Relaxed structures from a DFT study of AlMe2(OiPr) adsorbed on fluorinated monoclinic ZrO2(-111), with 18.0 F per nm²

They can include metastable forms and reference structures, such as a clean host or a free molecule. Learned potentials proposed many of the starting structures, and made any amorphous part.

A slab (AlC5F48H13O49Zr36), relaxed in r2SCAN+rVV10 with the first 48 atoms held:
152
Lattice="11.9703 0 0 -4.9808 11.1149 0 0 0 35" pbc="T T F"
F 9.416 1.998 5.005
F 3.769 5.708 5.004
F -1.879 9.416 5
F 6.556 1.361 5.582
F 0.907 5.067 5.582
F 7.224 8.771 5.582
F 2.499 2.95 5.812
F 8.819 6.657 5.812
F 3.168 10.36 5.813
F -0.054 2.424 5.918
F 6.268 6.127 5.92
F 0.618 9.832 5.919
F 1.662 0.015 6.116
F 7.983 3.722 6.116
F 2.332 7.427 6.116
F 10.669 0.321 6.457
F 5.018 4.027 6.457
F -0.633 7.733 6.457
Zr 9.733 2.516 6.792
Zr 4.082 6.221 6.792
Zr -1.568 9.925 6.79
O 4.276 0.652 6.855
O -1.375 4.358 6.854
O 4.945 8.062 6.856
Zr 6.382 0.217 7.083
Zr 0.731 3.923 7.081
Zr 7.05 7.628 7.082
Zr 3.832 2.529 7.253
Zr -1.818 6.235 7.253
Zr 4.502 9.94 7.253
F 8.421 0.907 7.529
F 2.77 4.612 7.528
F -2.88 8.319 7.529
Zr 0.495 0.382 7.725
Zr 6.815 4.087 7.724
Zr 1.165 7.793 7.724
F 1.828 2.098 7.913
F 8.149 5.802 7.914
F 2.499 9.507 7.915
O 5.924 2.207 7.965
O 0.273 5.912 7.965
O 6.593 9.617 7.966
O -0.662 2.122 8.224
O 5.658 5.827 8.225
O 0.008 9.533 8.225
O 8.57 3.279 8.473
O 2.92 6.984 8.473
O -2.73 10.69 8.473
O 3.857 2.98 9.187
O -1.811 6.653 9.225
O 4.525 10.35 9.203
O 6.65 0.25 9.509
O 0.996 3.964 9.537
O 7.352 7.644 9.566
O 0.225 0.267 9.836
O 6.546 4.003 9.847
O 0.893 7.708 9.844
Zr 6.244 9.42 10.144
Zr 5.527 2.035 10.152
Zr -0.117 5.752 10.187
O 4.226 0.46 10.27
Zr -0.288 2.363 10.3
O 4.926 7.889 10.334
Zr 0.381 9.784 10.327
O -1.397 4.151 10.356
Zr 6.06 6.082 10.378
O 9.693 1.73 10.492
Zr 8.598 3.535 10.529
Zr 2.968 7.258 10.535
Zr -2.687 10.935 10.523
O 4.095 5.461 10.565
O -1.58 9.14 10.571
Zr 8.431 0.176 10.716
Zr 2.797 3.892 10.729
Zr -2.819 7.527 10.848
O 1.768 1.901 10.981
O 2.455 9.328 11.015
O 8.114 5.57 11.107
O 7.294 1.952 11.374
O 1.704 5.704 11.384
O -3.982 9.35 11.446
O 4.428 2.891 11.693
O -1.174 6.595 11.747
O 5.222 10.421 11.696
O -0.336 2.414 12.38
O 6.159 6.471 12.424
O 0.475 10.21 12.373
O 8.928 3.635 12.647
O 2.569 0.069 12.652
O 3.281 7.531 12.684
O 2.338 3.684 12.814
O 8.083 0.013 12.882
F 6.372 3.826 13.01
O -3.232 7.322 13.046
F 0.831 7.567 13.011
Zr 1.483 1.81 13.065
Zr 2.143 9.273 13.105
Zr 7.809 5.456 13.216
F 0.018 4.881 13.339
F 0.183 0.041 13.537
F 5.522 1.429 13.495
F 6.126 8.834 13.505
Zr 7.62 2.058 13.645
O 4.167 5.367 13.631
Zr -3.514 9.341 13.643
Zr 4.344 3.414 13.723
Zr 2.066 5.706 13.671
O -1.47 8.991 13.669
Zr 5.07 10.812 13.656
Zr -1.067 7.059 13.911
O 9.664 1.589 14.09
Zr -1.362 3.372 14.052
Zr -0.72 10.851 14.137
Zr 4.946 7.16 14.168
F -2.247 5.351 14.258
F 3.196 1.794 14.403
F 3.86 9.283 14.435
F 0.469 2.434 14.73
F 0.975 9.56 14.747
F 8.014 3.694 14.849
F 6.598 5.971 14.795
F 0.585 6.385 15.047
F 2.98 7.027 15.044
F -2.667 10.662 15.047
F 2.473 4.362 15.117
F 7.36 1.017 15.227
F 5.387 3.25 15.331
F 7.82 8.601 15.277
F 5.729 10.483 15.593
F -1.764 7.342 15.666
F 4.673 0.243 15.903
F -1.359 3.636 15.924
O 5.32 7.738 16.163
H 4.593 5.066 16.478
H 7.049 5.466 17.009
H 2.775 9.189 17.046
Al 5.354 9.42 17.037
H 3.38 6.122 17.244
C 4.397 5.743 17.31
C 5.419 6.85 17.365
H 7.568 7.129 17.351
H 3.243 10.849 17.359
C 6.836 6.36 17.591
C 3.517 9.808 17.557
H -4.128 9.554 17.7
H 4.489 5.144 18.218
H 5.142 7.507 18.204
C 6.884 9.724 18.196
H 6.872 10.773 18.513
H 6.944 6.105 18.647
H 3.367 9.655 18.63
H 6.878 9.128 19.112

A slab (AlC5F48H13O49Zr36), relaxed in r2SCAN+rVV10 with the first 48 atoms held:
152
Lattice="11.9703 0 0 -4.9808 11.1149 0 0 0 35" pbc="T T F"
F 9.416 1.998 5.005
F 3.769 5.708 5.004
F -1.879 9.416 5
F 6.556 1.361 5.582
F 0.907 5.067 5.582
F 7.224 8.771 5.582
F 2.499 2.95 5.812
F 8.819 6.657 5.812
F 3.168 10.36 5.813
F -0.054 2.424 5.918
F 6.268 6.127 5.92
F 0.618 9.832 5.919
F 1.662 0.015 6.116
F 7.983 3.722 6.116
F 2.332 7.427 6.116
F 10.669 0.321 6.457
F 5.018 4.027 6.457
F -0.633 7.733 6.457
Zr 9.733 2.516 6.792
Zr 4.082 6.221 6.792
Zr -1.568 9.925 6.79
O 4.276 0.652 6.855
O -1.375 4.358 6.854
O 4.945 8.062 6.856
Zr 6.382 0.217 7.083
Zr 0.731 3.923 7.081
Zr 7.05 7.628 7.082
Zr 3.832 2.529 7.253
Zr -1.818 6.235 7.253
Zr 4.502 9.94 7.253
F 8.421 0.907 7.529
F 2.77 4.612 7.528
F -2.88 8.319 7.529
Zr 0.495 0.382 7.725
Zr 6.815 4.087 7.724
Zr 1.165 7.793 7.724
F 1.828 2.098 7.913
F 8.149 5.802 7.914
F 2.499 9.507 7.915
O 5.924 2.207 7.965
O 0.273 5.912 7.965
O 6.593 9.617 7.966
O -0.662 2.122 8.224
O 5.658 5.827 8.225
O 0.008 9.533 8.225
O 8.57 3.279 8.473
O 2.92 6.984 8.473
O -2.73 10.69 8.473
O 3.857 2.963 9.198
O -1.8 6.671 9.194
O 4.523 10.381 9.22
O 6.67 0.251 9.548
O 1.01 3.946 9.508
O 7.323 7.659 9.537
O 0.224 0.292 9.848
O 6.55 3.993 9.838
O 0.893 7.703 9.836
Zr 5.555 2.023 10.144
Zr -0.087 5.723 10.12
Zr 6.196 9.458 10.202
O 4.241 0.469 10.305
Zr -0.278 2.369 10.325
O -1.406 4.173 10.285
Zr 6.039 6.074 10.312
O 4.915 7.866 10.312
Zr 0.397 9.793 10.334
Zr 8.614 3.547 10.526
O 4.075 5.442 10.542
Zr 2.95 7.236 10.526
Zr -2.692 10.945 10.542
O 9.727 1.747 10.572
O -1.569 9.149 10.569
Zr -2.874 7.59 10.742
Zr 8.482 0.159 10.812
Zr 2.795 3.881 10.753
O 1.787 1.908 11.023
O 2.457 9.307 11.031
O 8.081 5.608 11.051
O 7.333 1.969 11.406
O 1.669 5.657 11.359
O -3.965 9.377 11.389
O 4.496 2.945 11.692
O -1.171 6.619 11.673
O 5.129 10.308 11.778
O -0.248 2.686 12.378
O 6.045 6.327 12.4
O 0.464 10.146 12.388
O 3.31 7.423 12.629
O 2.613 0.067 12.692
O 8.966 3.79 12.65
O 2.395 3.708 12.902
O -3.241 7.38 12.874
F 0.843 7.544 12.936
F 0.136 0.152 12.993
O 3.078 11.105 12.974
Zr 1.492 1.836 13.103
Zr 2.177 9.251 13.104
F 6.482 3.801 13.153
Zr 7.818 5.535 13.156
F -0.086 5.005 13.361
F 6.302 8.675 13.427
F 5.54 1.395 13.459
Zr -1.152 7.065 13.615
Zr 7.685 1.985 13.653
Zr 4.431 3.366 13.702
Zr -3.587 9.394 13.75
Zr 1.959 5.714 13.763
O -1.474 8.965 13.841
O 9.763 1.564 13.94
O 4.055 5.288 13.976
Zr 4.899 7.097 13.996
Zr 5.247 10.77 13.95
Zr -1.403 3.427 14.08
Zr -0.692 10.836 14.146
F 3.994 9.138 14.255
F 3.219 1.842 14.434
F -2.352 5.563 14.419
F 0.345 2.21 14.737
F 1.045 9.611 14.748
F 6.645 6.026 14.77
F 8.403 3.458 14.949
F 0.224 6.674 15.045
F 2.796 7.156 14.977
F 6.934 10.266 15.06
F -2.648 10.722 15.074
F -3.557 8.152 15.235
F 7.291 1.065 15.263
F 5.424 3.193 15.343
F 1.824 4.554 15.272
F 4.69 0.253 15.913
F -1.091 3.896 15.889
F 5.271 7.897 15.862
O 4.691 10.728 16.042
H 9.396 1.644 16.254
H -0.118 1.07 16.688
C 9.699 0.83 16.906
H 2.102 9.013 16.925
Al 4.693 9.151 17.111
C 11.084 1.106 17.457
H 7.679 0.461 17.598
H 2.772 7.528 17.584
C 2.881 8.616 17.58
H -0.883 2.112 17.878
H 7.137 9.291 17.924
C 8.659 0.711 18
H 11.35 0.4 18.241
C 6.177 9.001 18.36
H 8.589 1.677 18.505
H 6.264 7.943 18.632
H 2.643 8.958 18.592
H 3.965 11.091 18.757
H 6.056 9.551 19.296

A slab (AlC5F48H13O49Zr36), relaxed in r2SCAN+rVV10 with the first 48 atoms held:
152
Lattice="11.9703 0 0 -4.9808 11.1149 0 0 0 35" pbc="T T F"
F 9.416 1.998 5.005
F 3.769 5.708 5.004
F -1.879 9.416 5
F 6.556 1.361 5.582
F 0.907 5.067 5.582
F 7.224 8.771 5.582
F 2.499 2.95 5.812
F 8.819 6.657 5.812
F 3.168 10.36 5.813
F -0.054 2.424 5.918
F 6.268 6.127 5.92
F 0.618 9.832 5.919
F 1.662 0.015 6.116
F 7.983 3.722 6.116
F 2.332 7.427 6.116
F 10.669 0.321 6.457
F 5.018 4.027 6.457
F -0.633 7.733 6.457
Zr 9.733 2.516 6.792
Zr 4.082 6.221 6.792
Zr -1.568 9.925 6.79
O 4.276 0.652 6.855
O -1.375 4.358 6.854
O 4.945 8.062 6.856
Zr 6.382 0.217 7.083
Zr 0.731 3.923 7.081
Zr 7.05 7.628 7.082
Zr 3.832 2.529 7.253
Zr -1.818 6.235 7.253
Zr 4.502 9.94 7.253
F 8.421 0.907 7.529
F 2.77 4.612 7.528
F -2.88 8.319 7.529
Zr 0.495 0.382 7.725
Zr 6.815 4.087 7.724
Zr 1.165 7.793 7.724
F 1.828 2.098 7.913
F 8.149 5.802 7.914
F 2.499 9.507 7.915
O 5.924 2.207 7.965
O 0.273 5.912 7.965
O 6.593 9.617 7.966
O -0.662 2.122 8.224
O 5.658 5.827 8.225
O 0.008 9.533 8.225
O 8.57 3.279 8.473
O 2.92 6.984 8.473
O -2.73 10.69 8.473
O 3.86 2.975 9.192
O -1.802 6.658 9.229
O 4.523 10.359 9.205
O 6.656 0.257 9.528
O 1.007 3.966 9.551
O 7.348 7.653 9.565
O 0.223 0.266 9.839
O 6.547 4.003 9.847
O 0.893 7.708 9.844
Zr 5.534 2.04 10.165
Zr -0.115 5.753 10.204
Zr 6.22 9.428 10.155
O 4.229 0.462 10.263
Zr -0.28 2.367 10.302
O -1.398 4.16 10.33
O 4.916 7.883 10.319
Zr 0.385 9.789 10.324
Zr 6.065 6.086 10.36
O 9.708 1.735 10.518
Zr 8.605 3.54 10.528
Zr 2.964 7.259 10.528
Zr -2.68 10.937 10.503
O 4.093 5.463 10.553
O -1.576 9.139 10.575
Zr 8.449 0.176 10.75
Zr 2.812 3.889 10.737
Zr -2.806 7.517 10.844
O 1.776 1.883 10.986
O 2.441 9.335 11.017
O 8.121 5.579 11.085
O 7.308 1.966 11.389
O 1.704 5.71 11.396
O -3.966 9.344 11.437
O 4.43 2.881 11.712
O 5.181 10.352 11.719
O -1.158 6.607 11.784
O -0.311 2.498 12.367
O 6.187 6.496 12.397
O 0.433 10.188 12.38
O 2.587 0.023 12.643
O 8.949 3.703 12.643
O 3.237 7.53 12.677
O 2.32 3.678 12.81
O 8.055 0.017 12.905
F 6.383 3.828 13.03
O -3.211 7.344 13.044
Zr 1.48 1.812 13.063
F 0.794 7.582 13.072
Zr 2.144 9.294 13.099
Zr 7.818 5.471 13.207
F 0.165 0.07 13.274
F -0.005 4.907 13.359
F 5.522 1.418 13.53
O 4.165 5.361 13.528
Zr 2.085 5.702 13.637
F 6.267 8.837 13.554
Zr -3.552 9.389 13.553
Zr 7.62 2.058 13.658
Zr 5.094 10.813 13.746
Zr 4.341 3.432 13.766
O -1.512 8.986 13.805
O 9.656 1.617 14.021
Zr -1.376 3.391 14.037
Zr -1.063 7.078 14
Zr 4.95 7.164 14.098
Zr -0.745 10.862 14.119
F 3.195 1.77 14.389
F -2.267 5.422 14.369
F 3.876 9.257 14.419
F 0.455 2.411 14.718
F 0.994 9.643 14.745
F 6.611 5.936 14.769
F 8.065 3.677 14.852
F 0.607 6.351 15.047
F 3.001 6.955 15.043
F -2.861 10.709 14.982
F 2.58 4.324 15.088
F 7.372 1.028 15.251
F 8.056 8.355 15.308
F 5.394 3.264 15.356
F 5.966 10.628 15.444
F 4.518 0.151 15.943
F -1.367 3.589 15.919
F 5.317 7.693 15.885
O -1.494 7.432 16.062
H 1.267 7.858 16.702
H 8.181 5.383 16.935
Al -3.144 7.905 16.89
H 0.342 5.381 17.064
H 0.201 9.209 17.157
C -0.717 7.263 17.344
C 0.481 8.181 17.381
C 7.993 6.274 17.541
H -1.337 5.215 17.604
H 6.908 6.4 17.591
H -2.199 10.208 17.613
C -0.437 5.819 17.682
H -3.951 10.17 17.672
C -3.053 9.579 17.877
H -1.407 7.639 18.118
H 0.889 8.159 18.393
H 8.331 6.041 18.556
H -0.098 5.787 18.72
H -3.02 9.42 18.959

A slab (F48O48Zr36), relaxed in r2SCAN+rVV10 with the first 48 atoms held:
132
Lattice="11.9703 0 0 -4.9808 11.1149 0 0 0 28" pbc="T T F"
F 9.416 1.998 5.005
F 3.769 5.708 5.004
F -1.879 9.416 5
F 6.556 1.361 5.582
F 0.907 5.067 5.582
F 7.224 8.771 5.582
F 2.499 2.95 5.812
F 8.819 6.657 5.812
F 3.168 10.36 5.813
F -0.054 2.424 5.918
F 6.268 6.127 5.92
F 0.618 9.832 5.919
F 1.662 0.015 6.116
F 7.983 3.722 6.116
F 2.332 7.427 6.116
F 10.669 0.321 6.457
F 5.018 4.027 6.457
F -0.633 7.733 6.457
Zr 9.733 2.516 6.792
Zr 4.082 6.221 6.792
Zr -1.568 9.925 6.79
O 4.276 0.652 6.855
O -1.375 4.358 6.854
O 4.945 8.062 6.856
Zr 6.382 0.217 7.083
Zr 0.731 3.923 7.081
Zr 7.05 7.628 7.082
Zr 3.832 2.529 7.253
Zr -1.818 6.235 7.253
Zr 4.502 9.94 7.253
F 8.421 0.907 7.529
F 2.77 4.612 7.528
F -2.88 8.319 7.529
Zr 0.495 0.382 7.725
Zr 6.815 4.087 7.724
Zr 1.165 7.793 7.724
F 1.828 2.098 7.913
F 8.149 5.802 7.914
F 2.499 9.507 7.915
O 5.924 2.207 7.965
O 0.273 5.912 7.965
O 6.593 9.617 7.966
O -0.662 2.122 8.224
O 5.658 5.827 8.225
O 0.008 9.533 8.225
O 8.57 3.279 8.473
O 2.92 6.984 8.473
O -2.73 10.69 8.473
O 3.867 2.977 9.195
O -1.795 6.689 9.214
O 4.523 10.382 9.21
O 6.664 0.246 9.545
O 7.339 7.646 9.549
O 1.031 3.977 9.55
O 0.218 0.283 9.84
O 6.551 4.007 9.841
O 0.908 7.705 9.805
O 4.22 0.442 10.21
Zr 5.534 2.011 10.167
O -1.405 4.152 10.216
Zr -0.102 5.739 10.163
Zr 6.219 9.447 10.168
Zr -0.278 2.377 10.304
Zr 6.055 6.076 10.314
O 4.904 7.891 10.325
Zr 0.375 9.773 10.39
Zr 8.615 3.55 10.523
O 4.085 5.478 10.527
Zr 2.942 7.281 10.51
Zr -2.691 10.952 10.523
O 9.732 1.741 10.588
Zr 2.825 3.885 10.742
O -1.569 9.125 10.653
Zr 8.438 0.171 10.773
Zr -2.85 7.53 10.807
O 1.769 1.9 10.994
O 8.109 5.587 11.104
O 2.454 9.351 11.059
O 7.323 1.977 11.394
O 1.701 5.728 11.433
O -3.983 9.374 11.417
O 4.449 2.854 11.71
O -1.217 6.426 11.727
O 5.167 10.342 11.734
O 6.252 6.616 12.339
F 0.515 8.081 12.314
O -0.217 2.737 12.368
O 0.503 10.502 12.394
O 2.617 0.109 12.632
O 8.979 3.734 12.636
O 3.206 7.527 12.708
O 2.374 3.713 12.828
F 6.429 3.936 12.949
O 8.072 0.043 12.975
O -3.13 7.428 12.996
Zr 1.513 1.857 13.091
Zr 7.879 5.527 13.23
Zr 2.043 9.33 13.153
F 0.143 0.159 13.264
O 4.272 5.391 13.292
Zr 7.71 2.15 13.632
Zr 2.276 5.736 13.629
F 6.273 8.917 13.581
F 5.606 1.603 13.683
Zr -0.973 7.214 13.702
Zr -3.517 9.45 13.656
Zr 4.423 3.48 13.759
F 0.201 5.176 13.783
Zr 5.008 7.231 13.826
Zr 5.079 10.873 13.754
O -1.461 9.124 13.89
O 9.743 1.714 13.982
Zr -1.298 3.507 14.039
F -2.19 5.493 14.19
Zr -0.729 11.002 14.155
F 3.235 1.878 14.395
F 1.224 7.393 14.389
F 3.916 9.196 14.393
F 0.486 2.481 14.739
F 8.01 3.905 14.793
F 6.582 6.236 14.775
F 1.043 9.921 14.798
F -2.884 10.925 14.963
F 2.771 4.401 15.08
F 3.576 6.786 15.19
F 7.529 1.254 15.307
F 8.07 8.541 15.286
F 5.433 3.58 15.37
F 5.857 10.634 15.485
F -0.975 7.034 15.595
F -1.373 3.696 15.91
F 4.492 0.33 15.971

The free adsorbate (AlC5H13O), relaxed in r2SCAN+rVV10:
20
AlC5H13O
Al -0.34 1.393 0.081
C -1.746 2.576 -0.542
H -2.258 3.05 0.301
H -2.503 2.046 -1.123
H -1.357 3.392 -1.157
C 1.355 2.009 0.823
H 1.27 2.986 1.305
H 2.103 2.118 0.032
H 1.773 1.311 1.552
C 1.333 -1.551 -0.493
C 0.026 -1.459 0.281
C -0.885 -2.637 -0.016
O -0.664 -0.267 -0.045
H 1.867 -2.473 -0.253
H 1.987 -0.71 -0.254
H 1.129 -1.54 -1.566
H 0.258 -1.457 1.357
H -1.819 -2.543 0.537
H -1.12 -2.664 -1.082
H -0.409 -3.58 0.26
